Relaxed point defects in As7In8Te2Cs (P-4m2)

Each is one defect in a periodic cell, named by the atoms that it adds and removes. Nearby atoms may have rearranged, and its site needn't be the most stable one. Unless it was free, the lattice is the bulk crystal's, which may come from another functional.

Cs in place of one Te atom (As35Cs6In40Te9, charge +3), relaxed in r2SCAN:
90
Lattice="-8.709 4.3545 0 4.3545 8.709 0 0 4.3545 -29.4766" pbc="T T T"
In -6.53 8.72 -28.017
In -2.181 8.709 -28.017
In 2.176 8.707 -28.025
In -2.175 13.066 -28.021
In 2.174 13.059 -28.015
As -2.189 6.527 -26.49
As -6.538 10.894 -26.484
As -2.175 10.887 -26.495
As 2.184 10.877 -26.488
As -2.158 15.248 -26.495
In -4.352 6.528 -25.003
In -0.014 6.532 -25.032
In -4.353 10.891 -25.033
In 0.004 10.873 -25.033
In -4.334 15.235 -25.043
As 0.001 4.349 -23.489
As -4.368 8.724 -23.48
As -0.054 8.701 -23.484
As 0.029 13.04 -23.481
As -4.294 13.069 -23.492
In 2.184 8.714 -22.14
In -2.15 4.361 -22.019
In -6.551 8.698 -22.031
In -2.228 8.754 -21.984
In -2.118 12.992 -22
As -6.426 6.507 -20.475
As -6.426 10.914 -20.507
As 2.095 10.86 -20.487
As -2.257 6.541 -20.446
As -2.174 10.88 -20.343
In 0.03 7.233 -19.461
In -4.343 14.545 -19.463
In -4.357 6.535 -18.797
In -4.351 10.865 -18.825
In 0.001 10.906 -18.824
Cs -0.083 4.354 -17.312
Te -0.076 8.618 -17.099
Te -4.738 8.715 -17.062
Te 0.305 13.059 -17.051
Te -4.311 13.154 -17.102
Cs -2.207 10.886 -14.58
Cs -6.462 6.433 -14.37
Cs -2.308 6.648 -14.363
Cs 2.214 6.644 -14.378
Cs 2.081 10.771 -14.371
Te -0.028 4.356 -12.404
Te -4.374 4.302 -12.264
Te -0.044 8.704 -12.265
Te -4.386 8.768 -12.257
Te -4.358 13.077 -12.266
In -2.171 4.352 -10.527
In -6.592 8.714 -10.526
In -2.212 8.723 -10.465
In 2.153 8.71 -10.493
In -2.191 13.05 -10.47
As -6.555 6.543 -9.034
As -2.194 6.521 -9.031
As 2.142 6.525 -9.029
As -2.196 10.888 -8.985
As 2.174 10.895 -9.03
In -0.012 2.176 -7.508
In -4.374 6.532 -7.52
In -0.024 6.531 -7.509
In -4.39 10.882 -7.502
In 0 10.892 -7.504
As -4.368 4.361 -6.021
As -0.01 4.354 -6.02
As -4.366 8.703 -6.021
As -0.01 8.71 -6.022
As -4.372 13.063 -6.019
In -6.545 4.35 -4.522
In -2.187 4.358 -4.524
In -6.542 8.703 -4.52
In -2.186 8.713 -4.524
In 2.164 8.709 -4.517
As -2.187 2.18 -3.021
As -6.542 6.527 -3.018
As -2.181 6.535 -3.024
As 2.173 6.528 -3.02
As -2.183 10.886 -3.016
In -0.011 2.173 -1.532
In -4.358 6.532 -1.538
In -0.005 6.529 -1.535
In -4.36 10.885 -1.53
In -0.005 10.887 -1.529
As -4.357 4.359 -0.019
As -0.004 4.352 -0.017
As -4.354 8.707 -0.018
As 0 8.706 -0.019
As 4.352 8.707 -0.013

Cs in place of one Te atom (As35Cs6In40Te9, charge -1), loosely relaxed in r2SCAN:
90
Lattice="-8.709 4.3545 0 4.3545 8.709 0 0 4.3545 -29.4766" pbc="T T T"
In -6.526 8.729 -27.972
In -2.17 8.7 -27.975
In 2.185 8.711 -27.962
In -2.175 13.08 -27.968
In 2.175 13.055 -27.975
As -2.177 6.519 -26.485
As -6.546 10.896 -26.463
As -2.174 10.889 -26.501
As 2.206 10.886 -26.471
As -2.172 15.266 -26.481
In -4.351 6.543 -24.96
In -4.347 10.915 -24.979
In 0.008 10.869 -24.988
In -0.021 6.508 -24.931
In -4.329 15.274 -24.926
As -4.322 8.742 -23.499
As -0.037 8.709 -23.485
As -0.012 13.046 -23.516
As -4.323 13.074 -23.477
As 0.006 4.363 -23.393
In 2.169 8.702 -22.028
In -2.254 4.377 -21.938
In -6.443 8.723 -21.933
In -2.187 8.747 -21.913
In -2.151 13.028 -21.942
As -6.503 6.494 -20.495
As -2.141 6.573 -20.455
As 2.151 10.843 -20.537
As -6.54 10.941 -20.492
As -2.18 10.902 -20.336
In -4.334 6.546 -19.004
In -4.374 15.703 -19.045
In 0.041 6.062 -18.898
In 0.081 10.791 -18.912
In -4.44 11.039 -18.913
Te -0.094 8.619 -17.172
Te -4.763 8.713 -17.172
Te 0.423 13.089 -17.163
Te -4.279 13.233 -17.154
Cs -0.011 4.189 -16.047
Cs -2.204 10.888 -15.071
Cs -6.325 11.126 -14.775
Cs -6.262 6.196 -14.653
Cs -2.349 6.822 -14.704
Cs 1.861 10.6 -14.689
Te -0.004 4.351 -12.373
Te -4.328 4.252 -12.312
Te -0.04 8.636 -12.305
Te -4.384 8.767 -12.333
Te -4.339 13.108 -12.329
In -2.148 4.343 -10.559
In -6.559 8.713 -10.573
In -2.216 8.71 -10.554
In 2.172 8.705 -10.575
In -2.168 13.051 -10.565
As -6.533 6.53 -9.074
As -2.19 6.525 -9.061
As 2.165 6.531 -9.064
As -2.186 10.883 -9.053
As 2.184 10.875 -9.061
In 0.003 2.163 -7.547
In -4.365 6.524 -7.544
In -0.01 6.535 -7.546
In -4.367 10.882 -7.544
In 0.002 10.883 -7.549
As 0.001 4.349 -6.053
As -4.361 4.349 -6.044
As -4.358 8.705 -6.044
As -0.004 8.71 -6.042
As -4.355 13.056 -6.04
In -6.534 4.346 -4.522
In -2.177 4.352 -4.535
In -6.535 8.707 -4.528
In -2.181 8.707 -4.527
In 2.175 8.707 -4.526
As -2.175 2.178 -3.032
As -6.53 6.529 -3.03
As -2.174 6.528 -3.035
As 2.176 6.53 -3.029
As -2.178 10.879 -3.025
In 0.002 2.177 -1.51
In -4.348 6.537 -1.515
In -0.002 6.532 -1.51
In -4.356 10.885 -1.508
In 0.003 10.888 -1.512
As -8.706 4.355 -0.016
As -4.35 4.36 -0.02
As 0.011 4.356 -0.015
As -4.351 8.709 -0.014
As -0.002 8.712 -0.019

Cs in place of one Te atom (As35Cs6In40Te9, charge +2, atomic moments summing to 0.5 μB), relaxed in r2SCAN:
90
Lattice="-8.709 4.3545 0 4.3545 8.709 0 0 4.3545 -29.4766" pbc="T T T"
In -6.538 8.703 -27.999
In -2.187 8.694 -27.996
In 2.167 8.7 -28.001
In 2.166 13.049 -27.994
In -2.182 13.054 -27.998
As -2.202 6.513 -26.475
As -6.553 10.88 -26.481
As -2.183 10.872 -26.483
As 2.177 10.869 -26.474
As -2.175 15.233 -26.481
In -4.369 6.507 -24.977
In -0.025 6.512 -25.004
In -4.369 10.877 -25.019
In -0.004 10.852 -25.004
In -4.347 15.228 -25.004
As -0.018 4.334 -23.463
As -4.398 8.71 -23.481
As -0.064 8.679 -23.476
As -4.312 13.05 -23.485
As 0.016 13.02 -23.466
In 2.175 8.632 -22.095
In -2.173 4.362 -21.971
In -6.562 8.7 -21.991
In -2.258 8.685 -21.974
In -2.138 12.964 -21.98
As -6.483 6.476 -20.47
As 2.064 10.837 -20.47
As -2.246 6.519 -20.405
As -6.506 10.871 -20.432
As -2.155 10.845 -20.339
In -0.013 7.802 -19.634
In -4.392 14.484 -19.42
In -4.361 10.819 -18.872
In -4.375 6.533 -18.841
In -0.008 10.896 -18.739
Cs 0.002 4.628 -17.912
Te -4.719 8.693 -17.061
Te -4.298 13.077 -17.082
Te 0.335 13.105 -17.041
Te -0.06 8.668 -16.934
Cs -2.186 10.887 -14.605
Cs -6.464 6.438 -14.441
Cs -2.263 6.649 -14.413
Cs 2.214 6.619 -14.424
Cs 2.133 10.806 -14.445
Te -0.003 4.353 -12.351
Te -4.361 4.32 -12.274
Te -0.02 8.721 -12.258
Te -4.367 8.753 -12.268
Te -4.345 13.068 -12.266
In -2.167 4.353 -10.529
In -6.556 8.71 -10.521
In -2.194 8.721 -10.483
In 2.172 8.71 -10.498
In -2.173 13.054 -10.488
As -6.542 6.537 -9.03
As -2.183 6.524 -9.032
As 2.159 6.526 -9.026
As -2.184 10.888 -8.998
As 2.182 10.894 -9.029
In -0.004 2.175 -7.51
In -4.362 6.529 -7.519
In -0.013 6.53 -7.512
In -4.374 10.881 -7.506
In 0.006 10.89 -7.51
As -4.362 4.357 -6.019
As -0.005 4.352 -6.019
As -4.36 8.703 -6.02
As -0.004 8.709 -6.022
As -4.365 13.061 -6.019
In -6.541 4.349 -4.517
In -2.183 4.354 -4.517
In -6.538 8.702 -4.515
In -2.181 8.71 -4.519
In 2.169 8.706 -4.513
As -2.185 2.176 -3.016
As -6.539 6.525 -3.013
As -2.181 6.531 -3.018
As 2.171 6.525 -3.015
As -2.184 10.883 -3.013
In -0.008 2.167 -1.518
In -4.358 6.527 -1.522
In -0.007 6.523 -1.52
In -4.362 10.877 -1.516
In -0.006 10.882 -1.518
As -0.01 4.345 -0.009
As -4.363 4.351 -0.01
As -4.361 8.7 -0.007
As -0.006 8.701 -0.011
As 4.346 8.699 -0.006

Cs in place of one As atom (As34Cs6In40Te10, charge +2), loosely relaxed in r2SCAN:
90
Lattice="-8.709 4.3545 0 4.3545 8.709 0 0 4.3545 -29.4766" pbc="T T T"
In -6.545 8.699 -28.057
In 2.152 8.718 -28.052
In -2.199 8.705 -28.042
In -2.207 13.075 -28.036
In 2.144 13.059 -28.025
As -2.182 6.535 -26.51
As -6.517 10.883 -26.54
As -2.219 10.889 -26.523
As 2.126 10.874 -26.498
As -2.142 15.254 -26.502
In 0.033 6.538 -25.091
In -4.356 15.236 -25.106
In -4.323 6.52 -24.993
In -4.378 10.852 -25.031
In -0.072 10.934 -25.032
As -0.105 4.373 -23.547
As -0.138 8.698 -23.538
As -4.282 13.054 -23.524
As -4.319 8.709 -23.412
As 0.026 13.07 -23.444
In 2.115 9.332 -22.49
In -6.632 8.145 -22.331
In -2.187 4.473 -21.873
In -2.118 13.051 -21.916
In -2.165 8.61 -21.791
As 2.547 10.922 -20.494
Cs -5.289 11.046 -20.501
As -6.431 6.486 -20.361
As -1.838 10.871 -20.434
As -2.002 6.511 -20.251
In 0.436 10.918 -19.041
In -4.204 6.567 -18.861
In 0.364 6.527 -18.724
In -4.123 15.195 -18.709
In -2.685 10.765 -17.894
Te -4.716 8.841 -17.329
Te -4.489 12.899 -17.162
Te -0.204 12.992 -17.244
Te -0.388 9.014 -17.124
Te -0.309 4.214 -17.01
Cs -2.347 6.57 -14.693
Cs -6.663 6.52 -14.646
Cs 2.041 6.521 -14.608
Cs 2.022 10.852 -14.537
Cs -2.262 10.929 -14.213
Te -4.417 4.421 -12.278
Te -0.096 4.356 -12.326
Te -0.087 8.647 -12.277
Te -4.463 8.685 -12.302
Te -4.465 13.118 -12.267
In -2.235 4.349 -10.53
In -6.641 8.703 -10.548
In -2.278 8.672 -10.533
In 2.082 8.694 -10.502
In -2.26 13.084 -10.527
As -2.243 10.876 -9.067
As -6.606 6.54 -9.032
As -2.241 6.515 -9.024
As 2.112 6.51 -9.033
As 2.107 10.883 -9.036
In -0.074 10.882 -7.553
In -0.07 2.167 -7.534
In -4.422 6.523 -7.539
In -0.06 6.522 -7.534
In -4.406 10.873 -7.55
As -4.41 4.344 -6.043
As -0.053 4.343 -6.034
As -4.401 8.701 -6.041
As -0.055 8.707 -6.046
As -4.402 13.048 -6.043
In -6.578 8.696 -4.55
In 2.127 8.697 -4.56
In -6.578 4.343 -4.548
In -2.231 4.343 -4.55
In -2.224 8.699 -4.55
As -2.212 2.161 -3.044
As -6.57 6.521 -3.038
As -2.215 6.522 -3.041
As 2.137 6.524 -3.045
As -2.212 10.876 -3.038
In -0.036 2.159 -1.557
In -4.389 6.53 -1.557
In -0.036 6.52 -1.559
In -4.393 10.884 -1.564
In -0.03 10.871 -1.559
As -4.372 4.347 -0.05
As -0.027 4.342 -0.043
As -4.38 8.714 -0.042
As -0.03 8.697 -0.034
As 4.322 8.695 -0.029

Cs in place of one As atom (As34Cs6In40Te10, charge +4), relaxed in r2SCAN:
90
Lattice="-8.709 4.3545 0 4.3545 8.709 0 0 4.3545 -29.4766" pbc="T T T"
As 0.012 13.064 -29.463
In -2.222 8.734 -27.959
In 2.154 8.713 -27.996
In -2.187 13.044 -27.955
In -6 8.723 -27.462
In 1.465 13.066 -27.274
As -2.206 10.885 -26.424
As -6.581 10.975 -26.366
As -2.208 15.177 -26.358
As -2.221 6.643 -26.312
As 2.152 10.78 -26.327
In -0.033 6.512 -24.769
In -0.083 10.819 -24.797
In -4.353 10.933 -24.829
In -4.371 15.267 -24.773
In -4.408 6.565 -24.714
As -0.031 13.031 -23.355
As -0.035 4.357 -23.313
As -0.048 8.685 -23.307
As -4.408 8.771 -23.325
As -4.382 13.079 -23.336
In -2.226 4.353 -21.795
In -6.568 8.734 -21.773
In -2.229 8.715 -21.786
In 2.149 8.718 -21.798
In -2.206 13.068 -21.806
As -6.565 6.537 -20.341
As -2.224 6.532 -20.335
As -6.568 10.907 -20.319
As -2.213 10.898 -20.333
As 2.141 10.89 -20.331
In -4.395 6.536 -18.817
In -0.045 6.547 -18.817
In -4.386 10.899 -18.808
In -0.039 10.892 -18.814
In -4.387 15.249 -18.82
Te -0.004 4.366 -17.109
Te -4.358 8.714 -17.103
Te -0.015 8.719 -17.097
Te -4.37 13.079 -17.096
Te -0.022 13.07 -17.101
Cs -6.533 6.546 -14.731
Cs -2.175 6.533 -14.737
Cs -6.525 10.883 -14.733
Cs -2.174 10.889 -14.723
Cs 2.174 10.9 -14.723
Te -4.344 4.366 -12.396
Te 0.012 4.358 -12.391
Te -4.334 8.712 -12.393
Te 0.018 8.704 -12.395
Te -4.338 13.067 -12.387
In -2.169 4.355 -10.677
In -6.513 8.701 -10.683
In -2.156 8.703 -10.675
In 2.193 8.693 -10.673
In -2.16 13.068 -10.67
As -6.513 6.536 -9.153
As -2.161 6.528 -9.153
As 2.2 6.512 -9.159
As -2.145 10.883 -9.167
As 2.187 10.88 -9.173
In 0.005 2.182 -7.713
In -4.337 6.534 -7.691
In 0.023 6.508 -7.704
In -4.32 10.866 -7.714
In 0.024 10.878 -7.691
As -0.035 4.338 -6.154
As -4.358 4.355 -6.164
As -4.286 8.715 -6.155
As 0.055 8.686 -6.175
As -4.337 13.056 -6.19
In -6.517 8.717 -4.792
In -6.546 4.346 -4.726
In -2.22 4.389 -4.673
In -2.088 8.655 -4.699
In 2.23 8.707 -4.717
As -6.42 6.536 -3.173
As -2.061 10.874 -3.16
As -2.228 2.166 -3.129
As -2.157 6.534 -3.071
As 2.118 6.523 -3.146
In -4.316 10.13 -2.168
In 0.048 2.887 -2.134
In -4.317 6.518 -1.542
In -0.012 6.543 -1.528
In 0.013 10.876 -1.5
Cs 4.053 8.659 -0.192
As -4.387 4.352 -0.028
As -0.028 4.368 -0.001
As -4.358 8.689 -0.004

Cs in place of one As atom (As34Cs6In40Te10, charge -2), relaxed in r2SCAN:
90
Lattice="-8.709 4.3545 0 4.3545 8.709 0 0 4.3545 -29.4766" pbc="T T T"
In -6.561 8.706 -27.97
In -2.213 8.66 -27.966
In 2.145 8.669 -27.979
In 2.098 13.043 -27.957
In -2.224 13.045 -27.948
As -2.254 6.508 -26.452
As -2.243 10.842 -26.49
As 2.123 10.845 -26.515
As -6.536 10.862 -26.462
As -2.157 15.243 -26.491
In -0.038 6.485 -24.967
In -0.073 10.784 -24.951
In -4.358 15.231 -25.005
In -4.365 10.76 -24.873
In -4.404 6.586 -24.824
As 0.038 4.332 -23.495
As -4.253 13.012 -23.523
As 0.102 13.022 -23.468
As -0.079 8.592 -23.429
As -4.549 8.704 -23.228
In 2.174 10.041 -22.871
In -2.07 13.05 -21.997
In -2.073 4.489 -21.902
In -2.237 8.601 -21.903
In -6.867 8.915 -21.493
As -1.856 10.85 -20.491
As -6.501 6.447 -20.414
As 2.603 10.976 -20.365
Cs -5.246 11.848 -20.352
As -1.995 6.537 -20.277
In 0.402 10.952 -19.104
In -4.275 6.497 -19.01
In 0.507 6.293 -18.889
In -4.089 15.184 -18.641
In -2.691 10.616 -17.965
Te -4.753 8.777 -17.393
Te -0.364 8.917 -17.248
Te -0.087 13.024 -17.208
Te -4.3 12.913 -16.972
Te -0.143 4.229 -16.874
Cs -2.374 6.609 -15.029
Cs 2.027 6.549 -14.877
Cs -6.527 6.521 -14.782
Cs 2.001 10.798 -14.801
Cs -2.217 10.929 -14.364
Te -0.087 4.34 -12.381
Te -4.396 4.389 -12.32
Te -0.072 8.632 -12.326
Te -4.444 8.687 -12.34
Te -4.446 13.09 -12.322
In -2.213 4.323 -10.585
In -6.64 8.679 -10.609
In -2.26 8.651 -10.588
In 2.099 8.673 -10.564
In -2.249 13.048 -10.588
As -6.603 6.511 -9.075
As -2.242 6.492 -9.06
As 2.107 6.488 -9.07
As -2.242 10.851 -9.094
As 2.108 10.858 -9.069
In -0.067 2.141 -7.56
In -4.426 6.501 -7.561
In -0.063 6.5 -7.551
In -4.414 10.849 -7.571
In -0.073 10.859 -7.567
As -4.422 4.323 -6.061
As -0.06 4.317 -6.055
As -4.413 8.677 -6.059
As -0.064 8.682 -6.06
As -4.418 13.025 -6.062
In -6.595 4.323 -4.537
In -2.241 4.314 -4.54
In -6.588 8.675 -4.534
In -2.237 8.679 -4.534
In 2.113 8.673 -4.539
As -2.225 6.494 -3.052
As -2.237 2.138 -3.044
As -6.583 6.498 -3.041
As 2.123 6.499 -3.039
As -2.242 10.859 -3.041
In -0.056 2.136 -1.514
In -4.395 6.499 -1.52
In -0.054 6.491 -1.508
In -4.413 10.865 -1.498
In -0.063 10.855 -1.514
As -4.391 4.326 -0.033
As -0.041 4.306 -0.031
As -4.391 8.676 -0.03
As -0.064 8.675 -0.034
As 4.299 8.687 -0.004

Cs in place of one As atom (As34Cs6In40Te10, charge -4), relaxed in r2SCAN:
90
Lattice="-8.709 4.3545 0 4.3545 8.709 0 0 4.3545 -29.4766" pbc="T T T"
As -4.476 8.717 -29.444
As -4.306 12.912 -29.35
As 0.192 13.156 -29.439
As 0.023 9.117 -29.292
In -7.108 8.774 -28.263
In -2.259 8.74 -27.991
In 2.653 13.163 -27.942
In 2.259 8.83 -27.792
In -2.049 12.915 -27.789
As -6.531 10.853 -26.456
As -2.16 6.608 -26.378
As -2.142 15.287 -26.446
As -2.131 10.781 -26.282
As 2.267 10.996 -26.305
In -4.364 6.531 -24.932
In 0.044 6.575 -24.931
In -4.394 10.899 -24.902
In -4.244 15.221 -24.87
In 0.089 10.853 -24.847
As 0.043 4.378 -23.373
As -4.343 8.707 -23.361
As 0.032 13.07 -23.36
As 0.042 8.686 -23.309
As -4.332 13.055 -23.323
In -2.136 4.348 -21.89
In -6.51 8.718 -21.872
In -2.171 8.701 -21.881
In -2.14 13.057 -21.869
In 2.212 8.709 -21.831
As -6.515 6.533 -20.338
As -2.157 6.523 -20.34
As -6.508 10.881 -20.316
As -2.165 10.875 -20.335
As 2.197 10.894 -20.321
In -4.337 6.529 -18.853
In 0.011 10.871 -18.85
In 0.013 6.533 -18.847
In -4.333 10.878 -18.838
In -4.332 15.231 -18.838
Te -0.027 4.357 -17.059
Te -4.366 8.704 -17.054
Te -0.022 8.703 -17.052
Te -0.031 13.05 -17.071
Te -4.374 13.05 -17.049
Cs -6.582 6.534 -14.758
Cs -2.235 6.515 -14.76
Cs 2.134 6.522 -14.752
Cs 2.132 10.891 -14.753
Cs -2.221 10.877 -14.746
Te -4.44 4.353 -12.451
Te -4.435 8.701 -12.453
Te -0.088 8.695 -12.473
Te -4.433 13.067 -12.461
Te -0.068 4.356 -12.437
In -2.259 4.355 -10.663
In -2.256 8.729 -10.666
In 2.083 8.692 -10.686
In -2.264 13.092 -10.667
In -6.602 8.699 -10.647
As -2.276 6.543 -9.196
As 2.101 6.531 -9.176
As -2.305 10.916 -9.192
As 2.048 10.864 -9.206
As -6.629 6.531 -9.147
In -0.141 2.094 -7.658
In -0.092 6.516 -7.671
In -0.131 10.923 -7.67
In -4.43 6.556 -7.62
In -4.452 10.898 -7.592
As -0.197 4.302 -6.26
As -4.463 4.372 -6.152
As -0.226 8.727 -6.244
As -4.504 8.713 -6.119
As -4.489 13.046 -6.074
In -6.786 8.605 -4.693
In 1.872 8.737 -4.67
In -6.593 4.349 -4.555
In -2.293 4.333 -4.594
In -2.315 8.717 -4.578
As 1.89 6.43 -3.345
As -1.967 2.199 -3.131
As -6.631 6.545 -3.054
As -2.266 6.535 -3.098
As -2.048 10.856 -3.084
Cs 3.829 8.266 -1.748
In -0.049 6.699 -1.617
In 0.248 10.974 -1.623
In -4.402 6.49 -1.547
In 0.795 2.385 -0.604
In -2.702 10.663 -0.397

Cs in place of one As atom (As34Cs6In40Te10, charge +1, atomic moments summing to 0.5 μB), loosely relaxed in r2SCAN:
90
Lattice="-8.709 4.3545 0 4.3545 8.709 0 0 4.3545 -29.4766" pbc="T T T"
In -6.526 8.701 -28.042
In -2.191 8.689 -28.022
In 2.161 8.707 -28.029
In 2.145 13.038 -28.019
In -2.2 13.068 -28.027
As -2.169 6.511 -26.51
As -6.509 10.87 -26.522
As -2.198 10.879 -26.528
As 2.134 10.865 -26.497
As -2.111 15.25 -26.512
In 0.036 6.523 -25.053
In -4.324 15.214 -25.1
In -4.301 6.481 -24.966
In -4.35 10.843 -25.018
In -0.067 10.855 -24.986
As -0.07 4.353 -23.523
As -0.095 8.636 -23.49
As -4.231 13.038 -23.539
As -4.296 8.687 -23.415
As 0.101 13.03 -23.422
In 2.172 9.758 -22.751
In -6.59 8.121 -22.309
In -2.083 13.042 -21.955
In -2.12 4.429 -21.79
In -2.136 8.589 -21.805
Cs -5.409 11.306 -20.636
As -1.872 10.866 -20.451
As 2.536 10.883 -20.383
As -6.428 6.448 -20.349
As -1.942 6.518 -20.227
In 0.375 10.963 -19.011
In -4.176 6.548 -18.896
In -4.129 15.215 -18.672
In 0.405 6.516 -18.597
In -2.81 10.669 -17.976
Te -4.849 8.833 -17.433
Te -0.166 13.05 -17.198
Te -0.486 9.041 -17.094
Te -4.446 12.881 -17.125
Te -0.248 4.194 -16.88
Cs -6.64 6.495 -14.658
Cs -2.374 6.566 -14.745
Cs 2.05 6.53 -14.63
Cs 1.994 10.834 -14.592
Cs -2.277 10.952 -14.254
Te -0.108 4.35 -12.339
Te -4.423 4.401 -12.28
Te -0.104 8.649 -12.292
Te -4.47 8.685 -12.306
Te -4.475 13.121 -12.27
In -6.657 8.705 -10.561
In -2.238 4.349 -10.536
In -2.286 8.675 -10.541
In 2.065 8.698 -10.516
In -2.269 13.081 -10.535
As -2.257 10.876 -9.07
As -6.617 6.541 -9.04
As -2.253 6.517 -9.03
As 2.097 6.513 -9.043
As 2.094 10.883 -9.041
In -4.424 10.873 -7.553
In -0.087 10.882 -7.554
In -0.081 2.166 -7.54
In -4.434 6.523 -7.541
In -0.072 6.524 -7.535
As -4.421 4.345 -6.046
As -0.061 4.343 -6.04
As -4.412 8.701 -6.045
As -0.062 8.708 -6.049
As -4.413 13.048 -6.048
In 2.12 8.697 -4.554
In -6.59 4.343 -4.545
In -2.239 4.341 -4.549
In -6.587 8.696 -4.546
In -2.233 8.704 -4.548
As -2.217 6.522 -3.05
As -2.212 2.162 -3.045
As -6.572 6.52 -3.039
As 2.133 6.523 -3.046
As -2.218 10.877 -3.039
In -4.386 6.528 -1.552
In -0.042 6.513 -1.551
In -4.397 10.883 -1.551
In -0.032 10.87 -1.553
In -0.036 2.156 -1.543
As -4.36 4.347 -0.055
As -0.021 4.335 -0.038
As -4.376 8.708 -0.041
As -0.027 8.691 -0.044
As 4.332 8.692 -0.023

Cs in place of one As atom (As34Cs6In40Te10, charge +3, atomic moments summing to 0.5 μB), loosely relaxed in r2SCAN:
90
Lattice="-8.709 4.3545 0 4.3545 8.709 0 0 4.3545 -29.4766" pbc="T T T"
As -0.016 8.766 -29.438
As -4.357 13.092 -29.445
In 2.188 8.71 -27.971
In -2.204 8.735 -27.938
In -2.197 13.028 -27.943
In -6.001 8.735 -27.441
In 1.593 13.083 -27.447
As 2.176 10.824 -26.353
As -2.185 10.884 -26.398
As -2.193 6.619 -26.33
As -6.57 10.979 -26.331
As -2.191 15.176 -26.346
In -0.027 6.512 -24.764
In -0.044 10.847 -24.815
In -4.332 10.936 -24.817
In -4.362 15.274 -24.786
In -4.376 6.548 -24.741
As -0.015 4.356 -23.302
As -0.019 8.701 -23.318
As -4.375 8.756 -23.333
As -0.009 13.038 -23.342
As -4.361 13.089 -23.33
In -2.203 4.353 -21.788
In -6.536 8.726 -21.786
In -2.199 8.719 -21.797
In 2.168 8.718 -21.804
In -2.183 13.073 -21.806
As -6.54 6.54 -20.333
As -2.198 6.538 -20.333
As -6.544 10.903 -20.325
As -2.193 10.898 -20.332
As 2.161 10.887 -20.324
In -4.37 6.538 -18.813
In -0.018 6.545 -18.821
In -4.366 10.9 -18.813
In -0.02 10.891 -18.813
In -4.365 15.247 -18.818
Te -0.001 4.365 -17.105
Te -4.361 8.719 -17.098
Te -0.009 8.715 -17.094
Te -4.359 13.075 -17.091
Te -0.008 13.068 -17.095
Cs -6.54 6.547 -14.725
Cs -2.182 6.537 -14.731
Cs 2.175 6.537 -14.727
Cs -2.181 10.891 -14.725
Cs 2.173 10.896 -14.722
Te -4.368 4.368 -12.386
Te -0.002 4.365 -12.387
Te -4.353 8.716 -12.389
Te -0.005 8.712 -12.393
Te -4.36 13.078 -12.381
In -2.186 4.368 -10.669
In -6.53 8.707 -10.668
In -2.176 8.725 -10.661
In 2.168 8.701 -10.663
In -2.184 13.078 -10.653
As -2.191 6.548 -9.152
As 2.161 10.892 -9.17
As -6.536 6.548 -9.136
As 2.181 6.524 -9.149
As -2.178 10.901 -9.145
In -0.026 2.179 -7.697
In -0.006 6.523 -7.703
In -4.358 6.569 -7.664
In -4.353 10.889 -7.673
In 0 10.917 -7.678
As -0.083 4.349 -6.17
As -4.377 4.387 -6.151
As 0.041 8.71 -6.196
As -4.358 13.079 -6.157
As -4.325 8.739 -6.119
In -6.6 8.768 -4.761
In -6.553 4.365 -4.689
In -2.073 8.74 -4.681
In 2.188 8.721 -4.696
In -2.239 4.431 -4.646
As -2.239 2.198 -3.127
As -6.468 6.55 -3.127
As -2.212 6.575 -3.059
As 2.1 6.571 -3.128
As -2.107 10.935 -3.116
In -4.358 9.626 -2.519
In 0.005 2.833 -2.015
In -0.035 6.544 -1.571
In -4.356 6.537 -1.466
In -0.007 10.876 -1.53
Cs -4.408 12.609 -0.515
As -4.377 4.332 0.001
As -0.015 8.708 -0.012

Cs in place of one As atom (As34Cs6In40Te10, charge -1, atomic moments summing to 0.5 μB), loosely relaxed in r2SCAN:
90
Lattice="-8.709 4.3545 0 4.3545 8.709 0 0 4.3545 -29.4766" pbc="T T T"
In -6.557 8.704 -27.988
In -2.212 8.669 -27.976
In 2.147 8.675 -27.989
In -2.22 13.053 -27.964
In 2.112 13.055 -27.953
As 2.131 10.848 -26.505
As -6.532 10.863 -26.475
As -2.254 10.856 -26.495
As -2.139 15.247 -26.493
As -2.238 6.523 -26.443
In -0.014 6.471 -24.987
In -0.077 10.835 -24.996
In -4.339 15.242 -25.039
In -4.382 10.759 -24.894
In -4.387 6.605 -24.839
As 0.013 4.315 -23.505
As -0.115 8.637 -23.482
As -4.251 13.032 -23.544
As 0.065 13.033 -23.48
As -4.543 8.718 -23.22
In 2.155 9.779 -22.753
In -2.076 13.051 -21.974
In -2.108 4.488 -21.938
In -2.244 8.617 -21.871
In -6.897 8.925 -21.495
As -1.844 10.854 -20.481
As -6.474 6.458 -20.443
As 2.59 10.973 -20.426
As -1.997 6.523 -20.301
Cs -5.201 11.77 -20.293
In 0.414 10.949 -19.102
In -4.262 6.5 -18.998
In 0.488 6.293 -18.907
In -4.049 15.133 -18.685
In -2.68 10.621 -17.941
Te -4.76 8.791 -17.41
Te -0.376 8.932 -17.255
Te -0.082 13.018 -17.224
Te -0.192 4.177 -16.969
Te -4.307 12.914 -16.974
Cs -2.363 6.59 -14.977
Cs 2.006 6.525 -14.864
Cs -6.548 6.536 -14.75
Cs 2.003 10.804 -14.745
Cs -2.223 10.932 -14.329
Te -0.09 4.344 -12.376
Te -4.398 4.394 -12.316
Te -0.075 8.627 -12.322
Te -4.447 8.691 -12.34
Te -4.453 13.092 -12.32
In -2.218 4.329 -10.575
In -6.639 8.685 -10.602
In -2.264 8.657 -10.582
In 2.096 8.677 -10.557
In -2.254 13.054 -10.584
As -6.604 6.516 -9.072
As -2.243 6.498 -9.055
As 2.106 6.493 -9.065
As -2.243 10.856 -9.091
As 2.105 10.862 -9.064
In -0.068 2.145 -7.556
In -4.427 6.505 -7.558
In -4.413 10.852 -7.569
In -0.075 10.864 -7.563
In -0.064 6.505 -7.547
As -4.42 4.328 -6.053
As -4.411 8.681 -6.052
As -0.062 8.688 -6.052
As -4.414 13.028 -6.057
As -0.059 4.321 -6.049
In -6.592 4.326 -4.536
In -2.238 4.32 -4.539
In -6.587 8.678 -4.535
In -2.234 8.683 -4.533
In 2.118 8.679 -4.542
As -2.23 2.143 -3.037
As -6.582 6.502 -3.033
As -2.221 6.501 -3.043
As 2.126 6.504 -3.036
As -2.233 10.862 -3.032
In -0.052 2.142 -1.516
In -4.393 6.505 -1.525
In -0.047 6.498 -1.513
In -4.409 10.869 -1.509
In -0.052 10.855 -1.517
As -4.385 4.33 -0.032
As -0.039 4.316 -0.024
As -4.388 8.685 -0.027
As -0.051 8.677 -0.02
As 4.302 8.688 -0.001
